Relaxed point defects in AlGa2InO6 (Pna21)

Each is one defect in a periodic cell, named by the atoms that it adds and removes. Nearby atoms may have rearranged, and its site needn't be the most stable one. Unless it was free, the lattice is the bulk crystal's, which may come from another functional.

Al in place of one O atom (Al9Ga16In8O47, charge +3), loosely relaxed in r2SCAN:
80
Lattice="5.1983 8.6837 0 5.1983 -8.6837 0 5.1983 0 -9.5792" pbc="T T T"
Al 13.845 -1.501 -9.512
In 8.513 4.029 -9.491
Al 11.222 5.744 -9.531
O 7.84 -2.82 -8.523
O 12.853 -2.79 -8.471
O 10.297 -1.611 -8.539
O 10.339 7.06 -8.477
O 10.315 -4.23 -8.408
O 12.894 -0.222 -8.321
O 10.352 4.49 -8.298
O 10.27 -7.193 -8.179
O 7.738 -0.235 -8.24
O 10.241 1.563 -8.245
O 7.617 2.746 -8.169
O 12.915 2.811 -8.145
Ga 8.569 1.309 -7.586
Ga 13.755 1.26 -7.627
Ga 5.917 3.002 -7.593
Ga 11.189 2.992 -7.592
Ga 9.442 -2.923 -7.328
Ga 12.16 -1.356 -6.88
Ga 9.656 5.687 -6.907
Ga 6.978 -1.233 -6.77
O 6.13 -2.72 -6.101
O 8.628 7.019 -6.09
O 11.053 -2.75 -6.039
O 8.743 -1.628 -5.988
O 8.662 -7.242 -5.767
O 11.519 0.107 -5.848
O 8.961 4.276 -5.822
O 8.969 -4.242 -5.659
O 6.265 0.135 -5.715
O 8.582 1.552 -5.729
O 5.971 2.94 -5.731
O 11.238 2.864 -5.746
Al 9.49 -5.864 -4.854
In 7.149 4.645 -4.908
Al 6.985 -7.246 -4.757
In 6.957 -4.103 -4.787
Al 9.613 -2.749 -4.771
In 4.423 -0.36 -4.806
In 9.693 -0.016 -4.815
Al 6.931 1.498 -4.705
Al 9.565 2.954 -4.718
O 7.913 -5.896 -3.79
O 10.513 1.627 -3.72
O 5.296 1.749 -3.661
O 7.773 2.872 -3.715
O 10.47 -1.607 -3.632
O 5.256 -4.511 -3.488
O 8.162 -2.819 -3.538
O 2.679 0.168 -3.52
O 7.902 0.217 -3.485
O 7.927 5.939 -3.456
O 5.447 -1.58 -3.439
Ga 4.424 -2.978 -2.821
Ga 7.168 -1.386 -2.819
Ga 6.918 7.349 -2.845
Ga 4.48 4.862 -2.518
Ga 6.158 2.909 -2.175
Ga 5.998 -5.67 -2.053
Ga 3.415 1.358 -2.104
Ga 8.642 1.191 -1.972
O 4.303 2.949 -1.488
O 4.328 -6.013 -1.327
O 1.747 1.598 -1.308
O 6.97 1.56 -1.238
O 6.766 -4.26 -1.07
O 6.687 4.401 -1.063
O 4.372 -2.874 -0.989
O 1.753 -1.501 -0.971
O 6.99 -1.51 -0.978
O 9.364 -0.185 -0.983
O 4.1 -0.031 -1.007
O 4.336 5.745 -0.895
In 3.32 -4.69 -0.121
Al 6.069 -2.931 -0.035
Al 3.431 -1.439 -0.049
In 5.942 0.236 -0.032
In 0.779 0.258 -0.017

Al in place of one O atom (Al9Ga16In8O47, charge +5), loosely relaxed in r2SCAN:
80
Lattice="5.1983 8.6837 0 5.1983 -8.6837 0 5.1983 0 -9.5792" pbc="T T T"
In 11.132 0.256 -9.574
Al 11.229 5.807 -9.576
Al 13.882 -1.473 -9.5
In 8.665 3.924 -9.241
O 7.961 -2.76 -8.518
O 12.924 -2.831 -8.471
O 10.442 -1.568 -8.527
O 10.406 -4.194 -8.424
O 10.148 1.741 -8.363
O 10.426 7.106 -8.426
O 12.905 -0.232 -8.331
O 10.458 4.549 -8.29
O 10.291 -7.202 -8.206
O 7.81 -0.203 -8.237
O 13.026 2.846 -8.154
O 7.577 2.714 -8.081
Ga 13.783 1.238 -7.671
Ga 11.293 3.02 -7.677
Ga 11.067 -5.695 -7.553
Ga 8.584 1.311 -7.483
Ga 9.531 -2.805 -7.383
Ga 12.117 -1.355 -6.905
Ga 9.681 5.742 -6.928
Ga 6.945 -1.218 -6.847
O 6.141 -2.7 -6.11
O 8.574 6.977 -6.082
O 11.048 -2.797 -6.044
O 8.732 -1.669 -5.983
O 11.384 0.073 -5.898
O 9.015 4.23 -5.901
O 8.572 -7.3 -5.813
O 11.328 2.831 -5.839
O 6.297 0.105 -5.687
O 5.902 2.858 -5.7
O 8.578 1.61 -5.616
O 9.054 -4.317 -5.374
In 7.218 4.627 -5.016
Al 9.424 -6.009 -4.859
In 6.97 -4.099 -4.888
Al 9.75 2.933 -4.889
Al 9.599 -2.73 -4.784
In 4.41 -0.4 -4.828
Al 12.162 1.335 -4.803
In 9.637 -0.052 -4.718
Al 6.828 1.502 -4.641
O 7.811 -5.94 -3.751
O 10.547 1.624 -3.774
O 5.024 1.51 -3.673
O 5.285 -4.539 -3.571
O 10.451 -1.728 -3.61
O 2.593 0.081 -3.571
O 7.288 2.974 -3.579
O 8.097 -2.785 -3.531
O 5.414 -1.627 -3.463
O 7.877 0.294 -3.415
O 7.914 5.835 -3.449
Ga 6.908 7.259 -2.858
Ga 4.426 -3.042 -2.843
Ga 7.071 -1.283 -2.822
Ga 6.062 -5.807 -2.237
Ga 3.506 1.292 -2.248
Ga 8.594 -3.866 -2.12
Ga 6.213 3.087 -2.025
Ga 8.601 1.215 -1.842
O 4.327 3.181 -1.679
O 4.38 -5.969 -1.41
O 1.891 1.633 -1.319
O 6.979 -4.258 -1.189
O 4.155 -0.034 -1.054
O 6.934 1.632 -1.146
O 4.483 -2.868 -1
O 1.783 -1.483 -0.975
O 7.048 -1.506 -0.99
O 6.789 4.498 -0.993
O 9.415 -0.144 -0.943
O 4.33 5.796 -0.853
In 3.428 -4.645 -0.12
Al 3.464 -1.43 -0.104
Al 6.173 -2.933 -0.046
In 0.872 0.319 -0.048

Al in place of one O atom (Al9Ga16In8O47, charge -1), loosely relaxed in r2SCAN:
80
Lattice="5.1983 8.6837 0 5.1983 -8.6837 0 5.1983 0 -9.5792" pbc="T T T"
In 8.552 -4.615 -9.564
Al 8.619 -1.452 -9.557
Al 13.803 -1.439 -9.565
In 11.051 0.27 -9.557
Al 11.214 -2.872 -9.52
O 7.727 -2.804 -8.548
O 12.92 -2.775 -8.542
O 10.292 -1.507 -8.533
O 10.432 4.527 -8.514
O 10.254 7.096 -8.506
O 10.298 -4.169 -8.262
O 12.906 -0.15 -8.299
O 7.682 -0.148 -8.27
O 10.191 -7.135 -8.215
O 7.602 2.805 -8.189
O 12.774 2.85 -8.154
O 10.234 1.567 -8.107
Ga 8.494 -7.302 -7.566
Ga 5.904 2.984 -7.56
Ga 8.525 1.364 -7.543
Ga 11.042 3.099 -7.468
Ga 9.766 5.766 -7.079
Ga 9.531 -3.002 -6.894
Ga 12.174 -1.197 -6.897
Ga 7.03 -1.221 -6.808
O 6.164 -2.711 -6.152
O 11.191 -2.571 -6.249
O 9.335 4.055 -6.23
O 8.687 -1.553 -6.082
O 8.652 6.962 -6.088
O 6.277 0.121 -5.75
O 11.528 0.155 -5.797
O 8.698 -7.246 -5.724
O 8.962 -4.398 -5.724
O 8.611 1.526 -5.677
O 6.04 2.843 -5.726
O 11.421 2.827 -5.673
In 7.424 4.885 -5.431
In 7.105 -4.05 -4.813
In 4.453 -0.32 -4.802
In 9.684 -0.221 -4.818
Al 7.024 -7.257 -4.685
Al 6.962 1.483 -4.686
Al 4.432 2.908 -4.703
Al 9.681 2.928 -4.732
O 8.029 -6.013 -3.655
O 5.35 1.583 -3.663
O 10.501 1.581 -3.72
O 5.435 -4.546 -3.551
O 2.674 0.091 -3.53
O 7.828 0.187 -3.495
O 7.923 2.748 -3.529
O 7.947 -2.802 -3.386
O 5.32 -1.618 -3.422
O 10.39 -1.351 -3.283
O 5.332 4.11 -3.35
Al 7.353 4.585 -3.014
Ga 7.043 7.101 -2.909
Ga 4.294 -3.066 -2.807
Ga 9.681 -2.97 -2.843
Ga 7.01 -1.336 -2.794
Ga 5.949 -5.622 -2.051
Ga 3.249 1.263 -2.085
Ga 8.558 1.327 -2.067
Ga 5.765 2.736 -2.038
O 6.82 -7.074 -1.3
O 4.292 -5.945 -1.26
O 6.889 1.565 -1.201
O 4.196 2.622 -1.161
O 6.788 4.4 -1.245
O 6.667 -4.249 -0.971
O 4.046 -0.078 -1.009
O 9.24 -0.061 -0.972
O 4.378 5.816 -0.983
O 4.399 -2.852 -0.878
O 6.946 -1.46 -0.945
O 1.724 -1.447 -0.908
In 0.689 0.266 -0.051
In 3.3 4.098 -0.027
Al 6.059 5.811 -0.034

Al in place of one O atom (Al9Ga16In8O47, charge +2, atomic moments summing to 0.7 μB), loosely relaxed in r2SCAN:
80
Lattice="5.1983 8.6837 0 5.1983 -8.6837 0 5.1983 0 -9.5792" pbc="T T T"
Al 8.655 -1.475 -9.564
Al 11.286 -2.875 -9.523
Al 13.862 -1.462 -9.532
In 8.67 -4.627 -9.28
O 7.727 -2.829 -8.564
O 12.982 -2.792 -8.531
O 10.348 -1.539 -8.515
O 10.34 7.111 -8.537
O 10.37 4.502 -8.39
O 10.219 -7.007 -8.328
O 7.703 -0.216 -8.335
O 12.94 -0.179 -8.325
O 10.42 -4.104 -8.216
O 10.252 1.515 -8.197
O 7.687 2.743 -8.229
O 12.795 2.696 -8.234
Ga 8.593 -7.387 -7.585
Ga 8.564 1.274 -7.592
Ga 6.031 3.022 -7.568
Ga 11.121 3.004 -7.595
Ga 9.574 5.711 -6.975
Ga 9.586 -2.928 -6.856
Ga 6.944 -1.256 -6.865
Ga 12.167 -1.191 -6.886
O 6.036 -2.682 -6.14
O 11.214 -2.548 -6.083
O 8.634 -1.517 -6.116
O 8.633 7.094 -6.089
O 6.259 0.198 -5.875
O 8.665 -7.162 -5.752
O 8.887 -4.37 -5.846
O 11.49 0.203 -5.816
O 11.234 2.923 -5.76
O 8.889 4.328 -5.847
O 8.61 1.548 -5.738
O 6.076 2.997 -5.733
In 7.058 -3.992 -4.879
In 4.45 -0.222 -4.873
In 7.088 4.879 -4.905
Al 9.55 -5.706 -4.771
In 9.676 -0.23 -4.841
Al 6.943 1.518 -4.806
Al 9.597 2.967 -4.83
Al 6.96 -7.191 -4.73
O 5.336 1.649 -3.773
O 7.895 2.983 -3.757
O 7.866 -5.894 -3.734
O 10.414 1.651 -3.712
O 5.342 -4.441 -3.567
O 7.875 0.264 -3.557
O 2.675 0.143 -3.537
O 5.251 4.188 -3.516
O 7.915 -2.742 -3.43
O 10.48 -1.455 -3.354
O 5.341 -1.429 -3.425
Ga 7.091 7.161 -2.963
Ga 9.613 -2.986 -2.829
Ga 4.423 -2.861 -2.83
Ga 7.052 -1.256 -2.811
Al 8.166 4.007 -2.359
Ga 6.032 -5.592 -2.168
Ga 5.752 2.802 -2.203
Ga 8.654 1.204 -2.057
Ga 3.243 1.216 -2.031
O 9.329 2.931 -1.467
O 6.908 1.57 -1.398
O 6.771 -7.082 -1.342
O 4.201 2.643 -1.292
O 6.864 4.324 -1.215
O 6.682 -4.274 -0.986
O 1.802 -1.555 -1.039
O 7.002 -1.46 -0.965
O 4.085 -0.111 -1.014
O 9.326 -0.098 -0.982
O 4.429 5.767 -0.977
O 4.412 -2.884 -0.902
In 5.933 0.28 -0.054
In 0.767 0.233 -0.031
In 3.331 4.059 -0.045
Al 6.082 5.771 -0.01

Al in place of one O atom (Al9Ga16In8O47, charge +4, atomic moments summing to 0.5 μB), loosely relaxed in r2SCAN:
80
Lattice="5.1983 8.6837 0 5.1983 -8.6837 0 5.1983 0 -9.5792" pbc="T T T"
Al 8.639 -1.515 -9.574
In 5.945 0.189 -9.561
In 8.589 3.987 -9.237
O 10.244 6.983 -8.586
O 10.398 -4.274 -8.457
O 7.959 -2.886 -8.489
O 12.851 -2.858 -8.514
O 10.358 -1.638 -8.514
O 12.875 -0.253 -8.322
O 10.235 1.596 -8.294
O 10.458 4.495 -8.325
O 7.745 -0.289 -8.207
O 7.576 2.601 -8.207
O 12.965 2.77 -8.153
O 10.266 -7.291 -8.118
Ga 8.609 1.247 -7.569
Ga 13.747 1.21 -7.589
Ga 5.9 2.934 -7.605
Ga 11.244 2.973 -7.622
Ga 9.52 -2.968 -7.299
Ga 9.705 5.801 -6.992
Ga 12.13 -1.321 -6.859
Ga 7.102 -1.146 -6.639
O 6.131 -2.591 -6.13
O 8.639 7.081 -6.13
O 11.095 -2.73 -6.022
O 9.033 4.318 -5.953
O 8.816 -1.595 -5.918
O 11.547 0.156 -5.827
O 11.293 2.881 -5.778
O 6.008 2.972 -5.758
O 8.675 -7.177 -5.713
O 9.01 -4.19 -5.657
O 6.295 0.203 -5.65
O 8.656 1.549 -5.736
In 7.245 4.682 -4.972
Al 9.556 -5.797 -4.857
In 6.93 -4.038 -4.937
Al 7.023 -7.199 -4.752
In 4.425 -0.333 -4.81
Al 9.592 3.003 -4.775
Al 9.655 -2.732 -4.692
In 9.745 0.013 -4.738
Al 6.984 1.587 -4.691
O 7.894 2.945 -3.809
O 7.974 -5.672 -3.741
O 10.614 1.706 -3.728
O 8.107 -2.798 -3.57
O 10.489 -1.599 -3.592
O 5.363 1.89 -3.636
O 5.287 -4.466 -3.542
O 2.697 0.233 -3.486
O 7.926 0.278 -3.461
O 7.973 5.995 -3.499
O 5.431 -1.525 -3.432
Ga 4.446 -2.965 -2.833
Ga 7.144 -1.307 -2.846
Ga 6.933 7.344 -2.833
Ga 8.567 -4.166 -2.312
Ga 5.927 -5.768 -2.146
Ga 6.034 2.96 -2.123
Ga 3.358 1.255 -1.954
Ga 8.563 1.203 -1.887
O 4.187 2.919 -1.448
O 1.668 1.543 -1.285
O 9.497 2.674 -1.324
O 6.923 -4.314 -1.243
O 6.879 1.581 -1.227
O 6.691 4.399 -1.13
O 4.435 -2.915 -0.998
O 1.752 -1.553 -0.953
O 6.978 -1.546 -1.012
O 9.326 -0.203 -0.991
O 4.206 5.628 -0.978
O 4.093 -0.104 -0.946
In 3.306 -4.672 -0.115
Al 6.099 -2.977 -0.056
Al 5.902 5.704 -0.138
Al 8.611 -1.561 0.001
In 5.947 0.196 -0.008

In in place of one O atom (Al8Ga16In9O47, charge +1), loosely relaxed in r2SCAN:
80
Lattice="5.1983 8.6837 0 5.1983 -8.6837 0 5.1983 0 -9.5792" pbc="T T T"
Al 8.729 -1.443 -9.562
Al 13.926 -1.406 -9.577
Al 11.27 5.84 -9.554
Al 11.32 -2.872 -9.505
In 6.001 0.36 -9.311
O 7.752 -2.778 -8.631
O 12.994 -2.751 -8.509
O 10.434 -1.482 -8.541
O 10.377 7.182 -8.534
O 13.013 -0.138 -8.39
O 10.347 -4.159 -8.313
O 7.789 -0.216 -8.286
O 7.605 2.699 -8.285
O 10.344 4.55 -8.35
O 10.182 -7.012 -8.163
O 10.289 1.603 -8.235
O 12.844 2.857 -8.214
Ga 8.498 -7.313 -7.56
Ga 8.618 1.322 -7.609
Ga 11.162 3.065 -7.559
Ga 5.979 3.065 -7.531
Ga 12.185 -1.331 -6.995
Ga 9.54 -3.128 -6.893
Ga 6.94 -1.35 -6.862
Ga 9.546 5.609 -6.867
O 6.066 -2.833 -6.169
O 11.205 -2.707 -6.217
O 8.599 -1.736 -6.135
O 8.64 7.035 -6.102
O 11.512 0.095 -5.936
O 8.89 4.156 -5.87
O 8.89 -4.534 -5.813
O 6.265 0.071 -5.847
O 8.659 1.408 -5.773
O 8.637 -7.261 -5.723
O 6.058 2.832 -5.698
O 11.226 2.807 -5.718
In 9.676 -0.39 -5.038
In 7.01 4.635 -4.938
Al 6.985 -7.319 -4.787
In 7.076 -4.094 -4.834
In 4.438 -0.349 -4.807
Al 9.562 2.861 -4.754
Al 6.973 1.373 -4.74
Al 4.332 2.829 -4.697
O 7.843 -6.02 -3.683
O 10.531 1.344 -3.72
O 5.255 1.47 -3.715
O 7.988 2.653 -3.72
O 7.938 0.151 -3.562
O 5.371 -4.608 -3.533
O 5.494 -1.58 -3.496
O 2.551 0.068 -3.51
O 7.956 -2.849 -3.416
O 10.49 -1.486 -3.42
O 5.082 4.009 -3.446
In 7.381 6.137 -2.866
Ga 9.649 -3.057 -2.827
Ga 4.565 -3.012 -2.805
Ga 7.14 -1.322 -2.819
Ga 11.172 -0.048 -2.432
Ga 3.449 1.236 -2.18
Ga 8.575 1.439 -2.2
Ga 5.921 3.01 -2.059
Ga 6.097 -5.595 -2.046
O 1.625 1.421 -1.412
O 4.386 -5.923 -1.336
O 6.953 1.663 -1.31
O 9.556 -0.018 -1.175
O 4.281 2.646 -1.245
O 6.747 4.521 -1.156
O 1.714 -1.407 -1.06
O 6.79 -4.254 -0.977
O 7.102 -1.426 -0.973
O 4.14 -0.098 -1.04
O 4.413 5.847 -0.965
O 4.525 -2.866 -0.886
In 3.391 -4.614 -0.079
In 5.969 0.307 -0.072
In 3.4 4.062 -0.01

In in place of one O atom (Al8Ga16In9O47, charge +3), loosely relaxed in r2SCAN:
80
Lattice="5.1983 8.6837 0 5.1983 -8.6837 0 5.1983 0 -9.5792" pbc="T T T"
Al 11.252 -2.882 -9.554
In 5.905 0.366 -9.518
Al 11.125 5.694 -9.357
Al 8.793 -1.391 -9.326
O 7.629 -2.646 -8.593
O 12.895 -2.7 -8.499
O 10.45 -1.512 -8.467
O 10.266 7.126 -8.505
O 12.92 -0.076 -8.389
O 7.739 -0.15 -8.291
O 10.313 -4.085 -8.203
O 7.651 2.824 -8.154
O 10.232 4.494 -8.245
O 10.225 -7.077 -8.143
O 10.287 1.51 -8.13
O 12.849 2.9 -8.127
Ga 8.516 -7.301 -7.563
Ga 8.563 1.35 -7.557
Ga 11.135 3.02 -7.531
Ga 5.958 3.058 -7.545
Ga 12.094 -1.371 -7.259
Ga 7.031 -1.352 -6.886
Ga 9.54 5.663 -6.799
Ga 9.672 -3.118 -6.656
O 6.063 -2.747 -6.118
O 8.737 -1.627 -6.142
O 11.411 -2.745 -5.98
O 8.531 7.121 -6.044
O 11.503 -0.065 -5.753
O 6.37 0.063 -5.809
O 8.593 -7.233 -5.716
O 8.895 -4.461 -5.67
O 8.628 1.488 -5.716
O 6.006 2.815 -5.7
O 11.244 2.846 -5.688
O 8.923 4.259 -5.724
In 4.557 -0.24 -4.858
In 7.026 -4.057 -4.782
In 9.546 -0.248 -4.782
Al 6.946 -7.243 -4.693
Al 6.964 1.401 -4.696
Al 4.334 2.843 -4.667
Al 9.589 2.877 -4.694
In 7.09 4.398 -4.738
Ga 7.074 7.215 -4.679
O 5.258 1.508 -3.697
O 10.474 1.52 -3.72
O 7.913 2.722 -3.672
O 7.896 -5.982 -3.642
O 2.637 0.049 -3.587
O 5.28 -4.53 -3.46
O 10.656 -1.607 -3.535
O 7.854 0.17 -3.475
O 5.291 4.118 -3.456
O 7.968 -2.76 -3.432
O 5.324 -1.582 -3.441
O 7.871 5.953 -3.434
Ga 4.404 -3.012 -2.784
Ga 9.653 -3.028 -2.814
Ga 7.007 -1.334 -2.792
Ga 3.412 1.324 -2.138
Ga 8.639 1.342 -2.076
Ga 6.011 -5.649 -2.024
Ga 6.008 3.086 -1.988
In 6.935 7.388 -1.941
O 1.746 1.6 -1.298
O 6.984 1.699 -1.279
O 4.34 -5.926 -1.249
O 4.365 2.665 -1.228
O 9.349 -0.092 -1.063
O 6.701 -4.239 -0.973
O 6.953 -1.438 -0.955
O 4.048 -0.126 -1
O 6.692 4.536 -0.975
O 4.349 5.803 -0.952
O 4.358 -2.844 -0.909
In 5.924 0.387 -0.124
In 3.318 4.016 -0.054
In 3.331 -4.589 -0.013
Al 8.654 -1.405 -0.003

In in place of one O atom (Al8Ga16In9O47, charge +5), loosely relaxed in r2SCAN:
80
Lattice="5.1983 8.6837 0 5.1983 -8.6837 0 5.1983 0 -9.5792" pbc="T T T"
Al 14.015 -1.415 -9.513
Al 8.778 -1.47 -9.396
In 6.015 0.915 -9.311
Al 11.132 5.564 -9.328
O 7.605 -2.657 -8.718
O 10.494 -1.366 -8.627
O 12.919 -2.701 -8.474
O 13.06 -0.087 -8.36
O 10.326 7.003 -8.37
O 7.675 -0.148 -8.346
O 7.508 2.657 -8.282
O 10.337 -4.002 -8.169
O 12.782 2.869 -8.171
O 10.183 4.403 -8.248
O 10.27 1.464 -8.14
O 10.162 -6.882 -7.908
Ga 8.555 1.296 -7.551
Ga 8.467 -7.255 -7.475
Ga 11.103 2.979 -7.506
Ga 5.997 3.219 -7.383
Ga 12.097 -1.385 -7.256
Ga 6.891 -1.371 -6.996
Ga 9.504 5.653 -6.821
Ga 9.632 -3.128 -6.606
O 8.666 -1.624 -6.284
O 6.025 -2.78 -6.113
O 11.381 -2.741 -5.957
O 8.519 7.112 -6.013
O 11.467 -0.094 -5.79
O 6.382 0.064 -5.815
O 8.848 4.222 -5.77
O 8.568 -7.206 -5.655
O 8.87 -4.487 -5.664
O 8.628 1.492 -5.727
O 11.219 2.822 -5.668
O 6.023 2.827 -5.576
In 4.567 -0.262 -4.904
In 9.498 -0.315 -4.904
In 7 -4.024 -4.783
Al 6.908 -7.239 -4.73
Al 6.986 1.385 -4.698
Al 9.565 2.892 -4.711
Ga 7.089 7.193 -4.658
Al 4.306 2.86 -4.628
In 7.094 4.411 -4.623
O 2.553 0.101 -3.695
O 10.403 1.472 -3.682
O 7.815 -5.945 -3.599
O 5.131 1.46 -3.615
O 7.932 2.691 -3.636
O 5.226 -4.483 -3.478
O 10.611 -1.588 -3.515
O 7.912 0.151 -3.501
O 7.998 -2.767 -3.436
O 5.331 -1.519 -3.387
O 5.26 4.066 -3.385
O 7.815 5.963 -3.392
Ga 9.669 -3.052 -2.779
Ga 4.338 -2.925 -2.765
Ga 7.045 -1.334 -2.795
Ga 3.515 1.29 -2.285
Ga 8.8 1.378 -2.198
Ga 6.106 -5.554 -2.125
In 6.501 8.146 -2.074
Ga 6.055 3.004 -1.948
O 1.751 1.557 -1.467
O 3.318 -0.482 -1.272
O 7.106 1.596 -1.341
O 4.509 -6.011 -1.163
O 4.438 2.453 -1.137
O 6.815 -4.239 -0.989
O 7.131 -1.389 -0.954
O 9.791 -0.126 -1.025
O 4.463 -2.897 -0.898
O 6.718 4.427 -0.943
O 4.446 5.808 -0.918
In 3.374 3.922 -0.052
In 3.4 -4.635 -0.014
Al 6.147 -2.864 -0.01
In 6.126 0.413 -0.031

In in place of one O atom (Al8Ga16In9O47, charge -1), loosely relaxed in r2SCAN:
80
Lattice="5.1983 8.6837 0 5.1983 -8.6837 0 5.1983 0 -9.5792" pbc="T T T"
Al 11.253 5.816 -9.564
Al 11.241 -2.867 -9.501
Al 8.641 -1.425 -9.542
Al 13.82 -1.419 -9.542
O 7.758 -2.799 -8.542
O 12.912 -2.775 -8.516
O 10.312 -1.483 -8.534
O 10.272 7.101 -8.472
O 10.401 4.541 -8.448
O 10.31 -4.167 -8.288
O 12.904 -0.157 -8.304
O 7.692 -0.15 -8.287
O 10.176 -7.158 -8.222
O 10.266 1.569 -8.163
O 7.607 2.811 -8.22
O 12.814 2.835 -8.203
Ga 11.086 -5.721 -7.633
Ga 8.553 1.36 -7.611
Ga 13.685 1.361 -7.563
Ga 11.102 3.08 -7.533
Ga 9.721 5.741 -7.003
Ga 9.483 -3.005 -6.942
Ga 12.18 -1.219 -6.897
Ga 6.988 -1.22 -6.833
O 11.131 -2.551 -6.238
O 9.228 4.069 -6.157
O 6.142 -2.712 -6.135
O 8.636 -1.588 -6.088
O 8.647 6.995 -6.071
O 8.943 -4.431 -5.805
O 6.259 0.128 -5.783
O 11.543 0.156 -5.811
O 8.637 1.467 -5.768
O 6.031 2.817 -5.788
O 8.686 -7.227 -5.729
O 11.386 2.855 -5.727
In 7.242 4.66 -5.599
In 9.685 -0.238 -4.902
In 7.131 -4.045 -4.838
In 4.453 -0.302 -4.798
Al 7.01 -7.226 -4.71
Al 6.993 1.446 -4.712
Al 4.399 2.917 -4.705
Al 9.661 2.9 -4.736
O 10.561 1.579 -3.751
O 7.977 -5.978 -3.679
O 5.361 1.604 -3.7
O 8.07 2.624 -3.665
O 5.478 -4.538 -3.56
O 2.692 0.175 -3.53
O 7.86 0.163 -3.546
O 7.945 -2.818 -3.378
O 5.401 -1.526 -3.406
O 5.099 4.091 -3.376
O 10.272 -1.245 -3.235
In 7.468 5.048 -3.125
Ga 4.551 -3.021 -2.765
Ga 9.681 -2.94 -2.831
Ga 7.096 -1.315 -2.788
Ga 6.904 7.398 -2.818
Ga 6.005 -5.643 -2.092
Ga 3.317 1.311 -2.085
Ga 8.59 1.349 -2.142
Ga 5.828 2.876 -2.08
O 6.862 -7.085 -1.308
O 4.336 -5.937 -1.297
O 6.912 1.605 -1.294
O 4.262 2.636 -1.156
O 6.725 4.423 -1.138
O 6.683 -4.243 -0.987
O 4.065 -0.075 -1.024
O 9.234 -0.03 -0.964
O 4.378 5.85 -0.956
O 4.437 -2.838 -0.862
O 6.974 -1.458 -0.94
O 1.712 -1.408 -0.86
In 3.324 4.111 -0.056
In 3.359 -4.615 -0.047
In 0.687 0.29 -0.047
In 5.895 0.296 -0.049

In in place of one O atom (Al8Ga16In9O47, charge -3), loosely relaxed in r2SCAN:
80
Lattice="5.1983 8.6837 0 5.1983 -8.6837 0 5.1983 0 -9.5792" pbc="T T T"
Al 8.635 -1.41 -9.552
In 5.971 0.456 -9.572
In 8.518 4.089 -9.559
Al 11.251 5.85 -9.57
Al 11.196 -2.823 -9.507
Al 13.85 -1.364 -9.512
O 7.695 -2.776 -8.597
O 10.315 -1.425 -8.57
O 12.924 -2.694 -8.484
O 7.576 2.513 -8.512
O 10.379 4.545 -8.461
O 10.178 -4.062 -8.375
O 10.309 7.115 -8.4
O 7.685 -0.2 -8.266
O 12.951 -0.102 -8.271
O 10.215 -7.011 -8.159
O 10.288 1.562 -8.102
O 12.767 2.883 -8.146
Ga 8.565 1.3 -7.595
Ga 6.035 3.113 -7.554
Ga 8.524 -7.238 -7.524
Ga 11.039 3.113 -7.441
Ga 9.69 5.711 -6.992
Ga 9.516 -3.052 -6.886
Ga 6.913 -1.314 -6.885
Ga 12.204 -1.213 -6.89
O 6.142 -2.842 -6.16
O 9.341 3.958 -6.185
O 11.028 -2.358 -6.096
O 8.558 -1.656 -6.111
O 8.651 6.962 -6.046
In 7.14 4.524 -5.9
O 11.547 0.174 -5.824
O 8.61 1.393 -5.752
O 8.656 -7.267 -5.679
O 8.98 -4.473 -5.747
O 6.255 -0.041 -5.688
O 11.425 2.801 -5.659
O 5.935 2.51 -5.545
In 9.709 -0.348 -4.962
In 7.134 -4.099 -4.812
In 4.411 -0.343 -4.756
Al 6.988 -7.267 -4.673
Al 6.979 1.34 -4.661
Al 9.636 2.849 -4.703
Al 4.406 2.845 -4.641
O 10.471 1.488 -3.75
O 7.942 -5.976 -3.647
O 8.031 2.587 -3.624
O 5.459 -4.591 -3.524
O 2.644 0.133 -3.523
O 7.84 0.129 -3.493
In 7.419 5.1 -3.451
O 5.39 -1.61 -3.408
O 5.163 1.463 -3.442
O 7.933 -2.866 -3.345
O 5.107 4.052 -3.338
O 10.198 -1.263 -3.203
Ga 4.456 -3.071 -2.781
Ga 9.673 -2.98 -2.794
Ga 7.067 -1.357 -2.776
Ga 6.846 7.384 -2.776
Ga 3.461 1.334 -2.157
Ga 8.671 1.346 -2.157
Ga 6.071 -5.598 -2.037
Ga 5.901 2.93 -1.992
O 1.726 1.587 -1.429
O 4.386 -5.921 -1.278
O 7 1.65 -1.227
O 6.734 4.483 -1.16
O 4.311 2.678 -1.113
O 4.075 -0.045 -1.001
O 6.709 -4.186 -0.949
O 4.414 -2.788 -0.921
O 7.002 -1.42 -0.925
O 1.679 -1.342 -0.868
O 9.316 0.021 -0.902
O 4.368 5.884 -0.92
In 3.319 -4.617 -0.054
In 5.91 0.344 -0.031
